Relaxed surfaces of TeTiLi2O6 (Pnn2)

Miller indices refer to the conventional cell with roughly a = 5.1 Å, b = 4.9 Å, c = 8.4 Å. A slab's termination, or an adsorbate's site, needn't be the most stable one. Unless it was free, the lattice is the bulk crystal's, which may come from another functional.

A (010) slab (12 Li, 36 O, 6 Te and 6 Ti atoms), relaxed in r2SCAN+rVV10 with the first 26 atoms held:
60
Lattice="5.0541 0 0 0 8.4028 0 0 0 29.2132" pbc="T T F"
O 0.913 3.528 11.949
O 3.41 4.844 11.963
O 3.284 2.111 12.138
O 0.757 6.312 12.213
O 0.883 0.643 12.387
O 3.44 7.729 12.402
Ti 2.527 0.866 13.391
Li 0 2.667 13.391
Li 2.527 5.816 13.391
Te 0 7.632 13.391
O 4.172 0.643 14.395
O 1.614 7.729 14.38
O 1.77 2.111 14.644
O 4.297 6.312 14.569
O 4.141 3.528 14.833
O 1.644 4.844 14.818
Li 0 1.614 15.822
Te 2.527 3.43 15.822
Ti 0 5.068 15.822
Li 2.527 6.869 15.822
O 0.913 3.528 16.812
O 3.41 4.844 16.826
O 3.284 2.111 17.001
O 0.757 6.312 17.075
O 0.883 0.643 17.25
O 3.44 7.729 17.264
O 0.659 6.275 7.505
O 3.288 7.751 7.611
O 0.881 0.72 7.656
Li 2.323 5.926 8.298
Te 4.959 7.596 8.476
Li 0.092 2.36 8.731
Ti 2.359 0.587 8.8
O 4.177 0.702 9.511
O 1.785 2.169 9.741
O 1.504 7.72 9.731
O 4.205 6.368 9.8
O 4.131 3.541 9.934
O 1.641 4.868 9.943
Ti 5.048 5.105 10.922
Te 2.525 3.45 10.961
Li 2.566 6.708 11.001
Li 4.968 1.582 11.05
Li 0.039 2.506 18.212
Li 2.441 5.783 18.163
Ti 2.521 0.904 18.291
Te 5.052 7.651 18.252
O 4.168 0.666 19.271
O 1.604 7.743 19.279
O 1.678 2.167 19.413
O 4.031 3.518 19.482
O 4.312 6.37 19.472
O 1.65 4.904 19.702
Ti 4.886 4.788 20.413
Li 2.619 6.562 20.482
Te 2.432 3.394 20.737
Li 4.85 1.725 20.916
O 0.761 3.55 21.603
O 3.408 4.921 21.557
O 3.186 2.074 21.708

A (012) slab (16 Li, 48 O, 8 Te and 8 Ti atoms), relaxed in r2SCAN+rVV10 with the first 29 atoms held:
80
Lattice="5.0541 0 0 0 12.8526 0 0 0 27.1095" pbc="T T F"
O 0.757 8.698 11.219
Te 2.527 4.082 11.398
O 4.172 12.513 11.535
Li 2.527 7.482 11.614
O 1.644 5.767 11.812
O 0.913 3.398 12.119
Li 0 1.744 12.41
O 3.44 9.481 12.415
Ti 0 5.153 12.637
O 1.77 0.432 12.808
O 4.297 6.915 12.759
Te 0 8.669 12.988
O 3.41 4.247 13.124
Li 0 12.068 13.203
O 0.883 10.353 13.401
O 1.614 7.984 13.708
O 4.141 1.215 14.004
Li 2.527 6.33 14
Ti 2.527 9.74 14.227
O 3.284 11.501 14.349
O 0.757 5.018 14.398
Te 2.527 0.403 14.577
O 4.172 8.834 14.714
Li 2.527 3.802 14.793
O 1.644 2.087 14.991
O 0.913 12.571 15.298
O 3.44 5.802 15.594
Li 0 10.917 15.589
Ti 0 1.474 15.816
O 2.053 2.625 7.398
O 2.663 6.047 7.368
Li 2.18 0.82 7.748
O 3.964 8.499 7.696
Ti 2.794 4.093 7.933
O 0.839 12.241 8.099
O 4.451 3.88 8.284
Te 2.458 7.587 8.361
O 1.538 9.292 8.467
Li 2.386 11.129 8.568
Li 0.647 2.644 8.84
O 0.828 7.002 9.077
O 3.424 0.239 9.196
Li 0.181 5.208 9.407
Ti 4.953 8.797 9.375
O 1.856 4.161 9.626
O 4.254 10.525 9.61
Te 0.027 12.315 9.757
O 3.389 7.726 9.998
O 0.917 1.17 10.147
O 1.592 11.634 10.619
O 4.118 4.994 10.913
Ti 2.553 0.576 10.986
Li 2.443 10.055 10.953
O 3.237 2.309 11.215
O 4.321 3.199 16.057
O 1.808 9.604 16.088
Te 5.053 5.039 16.157
Li 0.018 8.242 16.208
O 3.405 0.562 16.315
O 0.896 6.685 16.618
O 1.557 4.272 17.021
Li 2.611 2.683 17.126
O 4.178 10.59 17.271
Ti 2.519 6.031 17.607
O 3.385 7.884 17.591
Li 2.29 0.084 17.736
O 0.692 1.244 17.659
Te 2.57 9.568 17.841
O 4.216 5.137 17.959
O 1.714 11.257 18.23
Li 0.177 7.128 18.601
O 0.955 8.965 18.701
O 3.048 1.596 18.828
Ti 5.051 10.647 18.906
Li 0.661 4.436 19.118
O 1.728 6.018 19.125
Te 4.784 1.327 19.246
O 3.553 9.78 19.527
O 4.899 12.436 19.835
O 0.435 2.673 20.191

A (010) slab (20 Li, 60 O, 10 Te and 10 Ti atoms), relaxed in r2SCAN+rVV10 with the first 40 atoms held:
100
Lattice="5.0541 0 0 0 8.4028 0 0 0 38.9386" pbc="T T F"
O 1.77 2.111 14.644
O 4.141 3.528 14.833
O 1.644 4.844 14.818
Li 0 1.614 15.822
Te 2.527 3.43 15.822
Ti 0 5.068 15.822
Li 2.527 6.869 15.822
O 0.913 3.528 16.812
O 3.41 4.844 16.826
O 3.284 2.111 17.001
O 0.757 6.312 17.075
O 0.883 0.643 17.25
O 3.44 7.729 17.264
Ti 2.527 0.866 18.254
Li 0 2.667 18.254
Li 2.527 5.816 18.254
Te 0 7.632 18.254
O 1.614 7.729 19.243
O 4.172 0.643 19.257
O 4.297 6.312 19.432
O 1.77 2.111 19.507
O 4.141 3.528 19.696
O 1.644 4.844 19.681
Li 0 1.614 20.685
Te 2.527 3.43 20.685
Ti 0 5.068 20.685
Li 2.527 6.869 20.685
O 0.913 3.528 21.674
O 3.41 4.844 21.689
O 3.284 2.111 21.863
O 0.757 6.312 21.938
O 0.883 0.643 22.112
O 3.44 7.729 22.127
Ti 2.527 0.866 23.116
Li 0 2.667 23.116
Li 2.527 5.816 23.116
Te 0 7.632 23.116
O 4.172 0.643 24.12
O 1.614 7.729 24.106
O 4.297 6.312 24.295
O 0.657 6.28 7.508
O 0.88 0.722 7.639
O 3.286 7.752 7.607
Li 2.327 5.934 8.282
Te 4.959 7.608 8.472
Li 0.088 2.374 8.712
Ti 2.358 0.599 8.785
O 4.176 0.722 9.496
O 1.79 2.198 9.693
O 1.5 7.745 9.732
O 4.209 6.393 9.808
O 4.127 3.572 9.903
O 1.643 4.898 9.935
Te 2.524 3.463 10.931
Ti 5.044 5.115 10.911
Li 2.559 6.713 10.997
Li 4.964 1.591 11.055
O 0.902 3.518 11.9
O 3.406 4.848 11.956
O 3.266 2.11 12.094
O 0.757 6.289 12.237
O 0.878 0.645 12.395
O 3.44 7.733 12.398
Ti 2.532 0.867 13.379
Li 0.058 2.721 13.407
Li 2.526 5.808 13.403
Te 0.001 7.627 13.393
O 4.167 0.641 14.393
O 1.617 7.733 14.38
O 4.293 6.313 14.576
O 1.766 2.111 24.363
O 1.64 4.843 24.546
O 4.144 3.532 24.559
Li 5.053 1.606 25.536
Te 2.528 3.425 25.546
Li 2.585 6.923 25.531
Ti 0.005 5.069 25.56
O 0.913 3.531 26.54
O 3.405 4.846 26.544
O 3.284 2.088 26.701
O 0.739 6.311 26.845
O 0.879 0.647 26.983
O 3.429 7.719 27.038
Li 0.032 2.511 27.942
Li 2.437 5.792 27.884
Ti 2.517 0.913 28.027
Te 5.052 7.665 28.007
O 4.17 0.696 29.004
O 1.6 7.773 29.035
O 1.682 2.191 29.13
O 4.027 3.544 29.206
O 4.317 6.4 29.245
O 1.649 4.923 29.443
Ti 4.885 4.801 30.153
Li 2.615 6.575 30.226
Te 2.432 3.407 30.467
Li 4.854 1.733 30.656
O 0.759 3.55 31.332
O 3.407 4.924 31.3
O 3.184 2.079 31.43
